Relaxed crystal structures

NaCuMgTe2 (P3m1), relaxed in r2SCAN:
{"group": "P3m1", "cell": {"a": 4.429, "c": 8.005}, "sites": [["Na", "1a", 0, 0, 0], ["Cu", "1b", "1/3", "2/3", 0.7337], ["Mg", "1c", "2/3", "1/3", 0.3976], ["Te", "1b", "1/3", "2/3", 0.2555], ["Te", "1c", "2/3", "1/3", 0.7457]]}

KCuMgTe2 (P3m1), relaxed in r2SCAN:
{"group": "P3m1", "cell": {"a": 4.474, "c": 8.674}, "sites": [["K", "1a", 0, 0, 0], ["Cu", "1b", "1/3", "2/3", 0.6956], ["Mg", "1c", "2/3", "1/3", 0.4066], ["Te", "1b", "1/3", "2/3", 0.2814], ["Te", "1c", "2/3", "1/3", 0.7261]]}

K2Cu3AlTe4 (C222), relaxed in r2SCAN:
{"group": "C222", "cell": {"a": 5.988, "b": 14.992, "c": 5.961}, "sites": [["Al", "2a", 0, 0, 0], ["Cu", "2b", 0, 0.5, 0], ["Cu", "2c", 0.5, 0, 0.5], ["Cu", "2d", 0, 0, 0.5], ["K", "4k", 0.25, 0.25, 0.7517], ["Te", "8l", 0.248, 0.1077, 0.2482]]}

Ba3SrCu8Te8 (Pm), relaxed in r2SCAN:
{"group": "Pm", "cell": {"a": 10.139, "b": 4.412, "c": 11.429, "beta": 90.14}, "sites": [["Sr", "1a", 0.2459, 0, 0.3186], ["Ba", "1a", 0.7432, 0, 0.1795], ["Ba", "1b", 0.7569, 0.5, 0.6792], ["Ba", "1b", 0.2565, 0.5, 0.8197], ["Cu", "1a", 0.0539, 0, 0.6056], ["Cu", "1a", 0.5544, 0, 0.8912], ["Cu", "1b", 0.9421, 0.5, 0.3883], ["Cu", "1b", 0.4455, 0.5, 0.1094], ["Cu", "1a", 0.0742, 0, 0.045], ["Cu", "1a", 0.5699, 0, 0.4558], ["Cu", "1b", 0.9283, 0.5, 0.9582], ["Cu", "1b", 0.4262, 0.5, 0.5455], ["Te", "1a", 0.4772, 0, 0.6719], ["Te", "1a", 0.9794, 0, 0.8283], ["Te", "1b", 0.516, 0.5, 0.3295], ["Te", "1b", 0.0273, 0.5, 0.1729], ["Te", "1a", 0.3375, 0, 0.0399], ["Te", "1a", 0.835, 0, 0.4626], ["Te", "1b", 0.6635, 0.5, 0.9633], ["Te", "1b", 0.1638, 0.5, 0.53]]}

BaSrCu4Te4 (P21/m), relaxed in r2SCAN:
{"group": "P2_1/m", "cell": {"a": 10.16, "b": 4.377, "c": 11.353, "beta": 90.24}, "sites": [["Sr", "2e", 0.2478, 0.25, 0.3171], ["Ba", "2e", 0.746, 0.25, 0.1824], ["Cu", "2e", 0.0566, 0.25, 0.603], ["Cu", "2e", 0.5531, 0.25, 0.896], ["Cu", "2e", 0.0697, 0.25, 0.0415], ["Cu", "2e", 0.5669, 0.25, 0.4546], ["Te", "2e", 0.4831, 0.25, 0.6736], ["Te", "2e", 0.9734, 0.25, 0.824], ["Te", "2e", 0.3335, 0.25, 0.0381], ["Te", "2e", 0.8306, 0.25, 0.4716]]}

NaCuZnTe2 (P3m1), relaxed in SCAN:
{"group": "P3m1", "cell": {"a": 4.326, "c": 7.814}, "sites": [["Na", "1a", 0, 0, 0], ["Cu", "1b", "1/3", "2/3", 0.7551], ["Zn", "1c", "2/3", "1/3", 0.3976], ["Te", "1b", "1/3", "2/3", 0.2705], ["Te", "1c", "2/3", "1/3", 0.7363]]}

Na2Cu2MgZnTe4 (Pm), relaxed in r2SCAN:
{"group": "Pm", "cell": {"a": 7.617, "b": 4.393, "c": 7.914, "beta": 89.99}, "sites": [["Na", "1a", 0, 0, 0], ["Na", "1b", 0.4882, 0.5, 0.0041], ["Cu", "1a", 0.3275, 0, 0.7441], ["Cu", "1b", 0.8281, 0.5, 0.7476], ["Mg", "1a", 0.6644, 0, 0.4042], ["Zn", "1b", 0.1598, 0.5, 0.3943], ["Te", "1a", 0.3218, 0, 0.2689], ["Te", "1b", 0.8361, 0.5, 0.2604], ["Te", "1a", 0.6608, 0, 0.7557], ["Te", "1b", 0.1609, 0.5, 0.7309]]}

Na2Cu2MgZnTe4 (Pm), relaxed in r2SCAN:
{"group": "Pm", "cell": {"a": 7.599, "b": 4.362, "c": 7.687, "beta": 92.13}, "sites": [["Na", "1a", 0, 0, 0], ["Na", "1b", 0.5058, 0.5, 0.0031], ["Zn", "1a", 0.3227, 0, 0.6148], ["Cu", "1b", 0.8243, 0.5, 0.6182], ["Mg", "1a", 0.6817, 0, 0.3806], ["Cu", "1b", 0.1967, 0.5, 0.4004], ["Te", "1a", 0.333, 0, 0.2617], ["Te", "1b", 0.8618, 0.5, 0.2638], ["Te", "1a", 0.6624, 0, 0.7384], ["Te", "1b", 0.1588, 0.5, 0.7406]]}

Na2Cu2MgZnTe4 (P21/m), relaxed in r2SCAN:
{"group": "P2_1/m", "cell": {"a": 10.79, "b": 4.37, "c": 11.215, "beta": 82.65}, "sites": [["Na", "2e", 0.3279, 0.25, 0.3414], ["Na", "2e", 0.781, 0.25, 0.1669], ["Mg", "2e", 0.045, 0.25, 0.6091], ["Zn", "2e", 0.5375, 0.25, 0.8796], ["Cu", "2e", 0.0997, 0.25, 0.0623], ["Cu", "2e", 0.566, 0.25, 0.4616], ["Te", "2e", 0.4339, 0.25, 0.676], ["Te", "2e", 1.0034, 0.25, 0.8504], ["Te", "2e", 0.3391, 0.25, 0.0605], ["Te", "2e", 0.8216, 0.25, 0.4975]]}
